Relaxed structures: Fe6GaAl

The amount of Ni in Fe6GaAl was varied, by putting it in place of one Fe atom (next to 4 Al and 8 Fe) in cells of 32, 16 and 8 atoms. In each cell the atoms and the lattice relaxed.

Fe6GaAl (P4/mmm), spin-polarized, relaxed in r2SCAN-L (VASP):
{"group": "P4/mmm", "cell": {"a": 3.655, "c": 7.196}, "sites": [["Al", "1d", 0.5, 0.5, 0.5], ["Fe", "1a", 0, 0, 0], ["Fe", "1b", 0, 0, 0.5], ["Fe", "4i", 0, 0.5, 0.2507], ["Ga", "1c", 0.5, 0.5, 0]]}

Fe6GaAl (P4/mmm), spin-polarized, relaxed in HSE06 (our DFT code) (doubtful: it relaxed to a cell whose proportions differ from the given one's by over 8%):
{"group": "P4/mmm", "cell": {"a": 3.894, "c": 6.838}, "sites": [["Al", "1d", 0.5, 0.5, 0.5], ["Fe", "1a", 0, 0, 0], ["Fe", "1b", 0, 0, 0.5], ["Fe", "4i", 0, 0.5, 0.2498], ["Ga", "1c", 0.5, 0.5, 0]]}

Fe6GaAl (P4/mmm), spin-polarized, relaxed in vdW-DF-C09 (SIESTA):
{"group": "P4/mmm", "cell": {"a": 3.608, "c": 7.222}, "sites": [["Al", "1d", 0.5, 0.5, 0.5], ["Fe", "1a", 0, 0, 0], ["Fe", "1b", 0, 0, 0.5], ["Fe", "4i", 0, 0.5, 0.25], ["Ga", "1c", 0.5, 0.5, 0]]}

Ni substituting for Fe (next to 4 Al and 8 Fe) in Fe6GaAl (P4/mmm), 4.17% Ni, spin-polarized, relaxed in r2SCAN (our DFT code):
{"group": "I4/mmm", "cell": {"a": 7.203, "c": 14.877}, "sites": [["Al", "8h", 0.2444, 0.2444, 0], ["Fe", "2b", 0, 0, 0.5], ["Fe", "4c", 0, 0.5, 0], ["Fe", "4d", 0, 0.5, 0.25], ["Fe", "4e", 0, 0, 0.2525], ["Fe", "16n", 0, 0.2485, 0.1262], ["Fe", "16n", 0, 0.2519, 0.3766], ["Ga", "8f", 0.25, 0.25, 0.25], ["Ni", "2a", 0, 0, 0]]}

Ni substituting for Fe (next to 4 Al and 8 Fe) in Fe6GaAl (P4/mmm), 4.17% Ni, spin-polarized, relaxed in PBEsol (our DFT code):
{"group": "I4/mmm", "cell": {"a": 7.12, "c": 14.684}, "sites": [["Al", "8h", 0.2454, 0.2454, 0], ["Fe", "2b", 0, 0, 0.5], ["Fe", "4c", 0, 0.5, 0], ["Fe", "4d", 0, 0.5, 0.25], ["Fe", "4e", 0, 0, 0.2517], ["Fe", "16n", 0, 0.2495, 0.1265], ["Fe", "16n", 0, 0.2509, 0.3761], ["Ga", "8f", 0.25, 0.25, 0.25], ["Ni", "2a", 0, 0, 0]]}

Ni substituting for Fe (next to 4 Al and 8 Fe) in Fe6GaAl (P4/mmm), 8.33% Ni, spin-polarized, relaxed in r2SCAN (our DFT code):
{"group": "I4/mmm", "cell": {"a": 5.068, "c": 14.974}, "sites": [["Al", "4c", 0, 0.5, 0], ["Fe", "2b", 0, 0, 0.5], ["Fe", "4e", 0, 0, 0.2496], ["Fe", "16m", 0.2496, 0.2496, 0.3756], ["Ga", "4d", 0, 0.5, 0.25], ["Ni", "2a", 0, 0, 0]]}

Ni substituting for Fe (next to 4 Al and 8 Fe) in Fe6GaAl (P4/mmm), 8.33% Ni, spin-polarized, relaxed in PBEsol (our DFT code):
{"group": "I4/mmm", "cell": {"a": 5.012, "c": 14.797}, "sites": [["Al", "4c", 0, 0.5, 0], ["Fe", "2b", 0, 0, 0.5], ["Fe", "4e", 0, 0, 0.2489], ["Fe", "16m", 0.2492, 0.2492, 0.3751], ["Ga", "4d", 0, 0.5, 0.25], ["Ni", "2a", 0, 0, 0]]}

Ni substituting for Fe (next to 4 Al and 8 Fe) in Fe6GaAl (P4/mmm), 16.7% Ni, spin-polarized, relaxed in r2SCAN (our DFT code):
8
Lattice="3.5499 0 0 0 3.5499 0 0 0 7.6219" pbc="T T T"
Fe 0 0 0
Ga 1.775 1.775 0
Fe 1.775 0 1.915
Fe 0 1.775 1.915
Ni 0 0 3.811
Al 1.775 1.775 3.811
Fe 1.775 0 5.707
Fe 0 1.775 5.707

Ni substituting for Fe (next to 4 Al and 8 Fe) in Fe6GaAl (P4/mmm), 16.7% Ni, spin-polarized, relaxed in PBEsol (our DFT code):
8
Lattice="3.5062 0 0 0 3.5062 0 0 0 7.5152" pbc="T T T"
Fe 0 0 0
Ga 1.753 1.753 0
Fe 1.753 0 1.877
Fe 0 1.753 1.877
Ni 0 0 3.758
Al 1.753 1.753 3.758
Fe 1.753 0 5.639
Fe 0 1.753 5.639

Ni substituting for Fe (next to 4 Al and 8 Fe) in Fe6GaAl (P4/mmm), 16.7% Ni, spin-polarized, relaxed in r2SCAN-L (VASP):
8
Lattice="3.5433 0 0 0 3.5433 0 0 0 7.5979" pbc="T T T"
Fe 0 0 0
Ga 1.772 1.772 0
Fe 1.772 0 1.905
Fe 0 1.772 1.905
Ni 0 0 3.799
Al 1.772 1.772 3.799
Fe 1.772 0 5.693
Fe 0 1.772 5.693

Ni substituting for Fe (next to 4 Al and 8 Fe) in Fe6GaAl (P4/mmm), 16.7% Ni, spin-polarized, relaxed in HSE06 (our DFT code):
8
Lattice="3.569 0 0 0 3.569 0 0 0 7.9286" pbc="T T T"
Fe 0 0 0
Ga 1.784 1.784 0
Fe 1.784 0 2
Fe 0 1.784 2
Ni 0 0 3.964
Al 1.784 1.784 3.964
Fe 1.784 0 5.928
Fe 0 1.784 5.928

Ni substituting for Fe (next to 4 Al and 8 Fe) in Fe6GaAl (P4/mmm), 16.7% Ni, spin-polarized, relaxed in vdW-DF-C09 (SIESTA):
8
Lattice="3.5156 0 0 0 3.5156 0 0 0 7.5807" pbc="T T T"
Fe 0 0 0
Ga 1.758 1.758 0
Fe 1.758 0 1.897
Fe 0 1.758 1.897
Ni 0 0 3.79
Al 1.758 1.758 3.79
Fe 1.758 0 5.683
Fe 0 1.758 5.683
